Relaxed surfaces of HgSn10As30 (R-3m)

Miller indices refer to the conventional cell with roughly a = 7.8 Å, c = 57.2 Å. A slab's termination, or an adsorbate's site, needn't be the most stable one. Unless it was free, the lattice is the bulk crystal's, which may come from another functional.

A (10-11) slab (60 As, 2 Hg and 20 Sn atoms), relaxed in r2SCAN+rVV10 with the first 30 atoms held:
82
Lattice="7.755 0 0 -3.8775 19.5734 0 0 0 27.6238" pbc="T T F"
As 0 8.57 11.387
As 0 3.722 11.7
Sn 3.877 3.585 11.828
As -1.998 13.642 11.762
As 1.998 13.642 11.762
As 1.88 7.467 12.542
As 5.875 7.467 12.542
Sn 0 17.524 12.476
As 3.877 17.387 12.604
As 3.877 12.54 12.917
As 2.039 1.504 13.136
As 5.716 1.504 13.136
Sn 0 12.238 13.085
As -2.05 16.271 13.812
As 2.05 16.271 13.812
Sn 0 5.434 13.868
As 3.877 5.245 14.019
As 3.877 0.397 14.332
Sn 0 0.216 14.469
As 1.824 8.931 14.526
As 5.931 8.931 14.526
Sn 3.877 14.196 15.113
As 2.035 4.125 15.202
As 5.72 4.125 15.202
As 0 14.038 15.2
Hg 3.877 10.939 15.488
As 0 7.84 15.776
As -2.035 17.752 15.774
As 2.035 17.752 15.774
Sn 3.877 7.682 15.863
Sn 4.116 5.517 7.238
As -0.13 15.481 7.226
As 1.835 8.015 7.508
Hg 0.829 10.407 7.533
As -0.042 4.704 7.559
As 5.546 7.935 7.575
As -2.194 18.619 7.722
Sn 0.442 19.286 7.747
Sn -0.057 12.945 8.326
As 1.754 3.322 8.496
As 5.734 3.646 8.477
As 3.803 13.241 8.549
As 1.429 16.73 8.739
As -1.897 16.442 8.764
Sn -0.153 7.044 9.051
As 3.663 7.542 9.082
Sn 0.331 0.941 9.416
As -2.148 12.141 9.79
As 2.025 12.167 9.839
As 4.01 1.154 10.065
Sn 3.626 15.493 10.158
As -0.122 15.867 10.405
As 1.851 4.75 10.472
As 5.892 4.863 10.569
As 2.138 0.036 11.198
As 5.835 0.002 11.186
Sn 3.865 9.057 11.382
As -1.768 12.754 16.212
As 1.815 13.021 16.547
As -0.111 1.767 16.654
Sn 3.875 2.105 16.699
As 3.911 16.636 16.938
As 2.074 5.549 17.21
As 5.592 5.552 17.221
Sn -0.029 16.468 17.216
Sn -0.062 9.829 17.669
As 3.829 9.552 17.895
As 5.875 0.773 18.027
As 1.703 0.883 18.047
As -1.803 14.22 18.136
Sn -0.045 4.028 18.263
As 3.829 4.326 18.389
As 1.808 14.612 18.447
As 1.987 10.095 19.238
As 5.665 10.057 19.269
Sn -3.21 18.12 19.286
As -0.585 17.502 19.619
As -0.07 13.589 19.738
As 6.356 2.266 19.891
As 1.14 2.243 19.995
Sn 4.133 13.781 20.004
As -1.246 15.509 20.838

A (0 1 -1 11) slab (150 As, 5 Hg and 50 Sn atoms), relaxed in r2SCAN+rVV10 with the first 45 atoms held:
205
Lattice="7.755 0 0 3.8775 31.3769 0 0 0 34.8249" pbc="T T F"
As 5.702 28.38 15.199
As 9.808 28.38 15.199
As 2.053 2.749 15.464
As 5.702 2.749 15.464
As 5.72 20.007 15.629
As 9.79 20.007 15.629
As 3.877 4.386 15.735
Sn 7.755 4.543 15.823
As 3.877 21.602 15.959
Sn 7.755 21.829 16.041
Sn 3.877 13.303 16.081
As 7.755 13.515 16.162
As 5.916 15.114 16.474
As 9.593 15.114 16.474
As 1.828 6.741 16.904
As 5.927 6.741 16.904
As 5.875 24.027 17.072
As 9.635 24.027 17.072
As 7.755 8.356 17.218
Sn 3.877 8.536 17.268
Sn 3.877 31.344 17.253
As 3.877 0.269 17.422
As 7.755 25.589 17.403
Hg 7.755 28.617 17.412
Sn 7.755 17.322 17.557
As 3.877 17.502 17.606
Sn 3.877 25.89 17.571
As 1.998 1.831 17.753
As 5.757 1.831 17.753
As 5.705 19.117 17.921
As 9.805 19.117 17.921
As 2.039 10.743 18.351
As 5.716 10.743 18.351
As 3.877 12.343 18.663
Sn 7.755 12.554 18.744
Sn 3.877 4.029 18.784
As 7.755 4.256 18.866
Sn 3.877 21.315 19.002
As 7.755 21.471 19.09
As 1.843 5.851 19.196
As 5.912 5.851 19.196
As 5.931 23.109 19.361
As 9.579 23.109 19.361
As 5.702 28.855 19.626
As 9.808 28.855 19.626
As 2.047 13.261 7.205
As 5.706 13.262 7.204
As 5.756 30.893 7.508
As 9.753 30.893 7.508
As 3.876 14.829 7.607
Sn 7.754 14.924 7.85
As 7.755 24.321 7.839
As 7.755 1.044 7.912
As 6.03 25.99 7.915
As 9.48 25.99 7.916
Sn 3.877 24.425 8.05
Sn 3.877 1.248 8.235
Hg 7.761 7.546 8.364
As 5.937 17.366 8.628
As 9.57 17.366 8.628
Sn 7.754 10.481 8.985
As 3.877 10.603 9.049
As 7.754 18.944 8.991
Sn 3.876 19.079 9.229
Sn 7.754 27.831 9.298
As 3.877 28.181 9.304
As 2.062 12.214 9.43
As 5.692 12.215 9.429
As 2.055 3.814 9.555
As 5.697 3.815 9.554
As 5.748 29.744 9.674
As 9.761 29.743 9.674
As 5.727 21.461 10.035
As 9.781 21.461 10.035
As 3.876 5.34 10.095
Sn 7.753 5.428 10.297
Sn 7.754 23.28 10.344
Sn 3.877 14.527 10.379
As 3.877 23.014 10.454
Sn 7.754 0.797 10.602
As 7.754 14.77 10.608
As 5.879 16.349 10.867
As 9.628 16.349 10.866
As 3.877 0.926 11.035
As 1.853 7.933 11.226
As 5.902 7.932 11.227
As 7.755 9.515 11.546
As 5.915 25.296 11.482
As 9.594 25.296 11.482
As 1.977 2.421 11.576
As 5.777 2.423 11.575
Sn 3.878 9.729 11.607
Sn 7.755 18.651 11.805
As 7.754 26.886 11.837
Sn 3.877 27.116 11.813
As 3.877 18.886 12.016
As 5.745 20.479 12.287
As 9.763 20.479 12.287
As 2.05 11.937 12.698
As 5.704 11.938 12.697
As 5.845 29.19 12.848
As 9.665 29.191 12.848
As 3.877 30.636 12.802
Sn 3.878 5.131 12.951
As 3.877 13.556 12.984
As 7.755 5.39 13.189
Sn 7.754 13.718 13.167
Sn 3.877 22.642 13.395
As 1.875 6.962 13.471
As 5.88 6.963 13.471
As 7.755 22.826 13.466
Sn 7.754 31.106 13.524
As 5.919 24.425 13.787
As 9.59 24.425 13.787
As 5.921 16.009 14.159
As 9.588 16.009 14.159
As 7.755 17.615 14.437
Hg 7.755 1.033 14.627
Sn 7.754 9.239 14.597
Sn 3.877 17.799 14.611
As 3.877 9.452 14.698
Sn 7.755 26.586 14.852
As 3.878 26.757 14.856
As 2.034 11.048 14.995
As 5.719 11.048 14.995
As 1.843 14.81 19.83
As 5.913 14.809 19.83
As 3.877 30.478 19.969
Sn 7.755 30.649 19.973
As 7.756 16.405 20.127
Sn 7.755 8.058 20.214
Sn 3.878 16.619 20.228
Hg 3.877 24.825 20.198
As 3.878 8.243 20.388
As 2.044 9.849 20.666
As 5.711 9.849 20.666
As 2.042 1.432 21.038
As 5.713 1.432 21.038
Sn 7.756 26.128 21.301
As 3.878 3.032 21.358
Sn 7.755 3.216 21.43
As 5.753 18.895 21.354
As 9.757 18.895 21.354
As 3.878 20.467 21.636
Sn 3.878 12.14 21.658
As 7.756 12.302 21.841
Sn 7.755 20.727 21.874
As 3.878 26.598 22.023
As 5.845 28.044 21.977
As 9.665 28.045 21.977
As 1.828 13.92 22.127
As 5.929 13.92 22.128
As 1.869 5.379 22.538
As 5.887 5.379 22.538
As 7.756 6.972 22.809
Sn 3.878 7.207 23.02
Sn 3.878 30.119 23.012
As 7.756 30.348 22.988
Sn 7.755 16.129 23.218
As 9.656 23.436 23.249
As 2.038 0.562 23.343
As 5.718 0.562 23.343
As 3.878 16.342 23.279
As 5.856 23.435 23.25
As 5.731 17.925 23.598
As 9.779 17.925 23.599
As 7.755 24.931 23.79
As 2.004 9.509 23.959
As 5.753 9.509 23.958
As 3.879 11.088 24.217
Sn 3.878 25.061 24.223
As 7.756 2.844 24.371
Sn 7.756 11.33 24.446
Sn 3.878 2.577 24.481
Sn 3.88 20.43 24.528
As 7.757 20.518 24.73
As 1.851 4.396 24.79
As 5.905 4.397 24.79
As 5.749 27.491 25.151
As 9.762 27.491 25.151
As 5.935 22.043 25.271
As 9.578 22.044 25.27
As 1.816 13.644 25.395
As 5.941 13.643 25.396
As 3.878 29.054 25.521
Sn 7.756 29.404 25.527
Sn 7.756 6.779 25.596
As 3.879 6.914 25.834
As 7.756 15.254 25.776
Sn 3.878 15.377 25.84
As 2.062 8.492 26.197
As 5.695 8.492 26.197
Hg 3.871 18.312 26.461
Sn 7.756 24.61 26.59
Sn 7.755 1.433 26.775
As 3.878 24.814 26.913
As 6.03 31.245 26.909
As 9.48 31.245 26.91
As 3.878 1.537 26.986
Sn 3.878 10.933 26.975
As 7.756 11.029 27.218
As 5.757 26.342 27.317
As 9.754 26.342 27.317
As 1.831 12.597 27.62
As 5.927 12.596 27.621
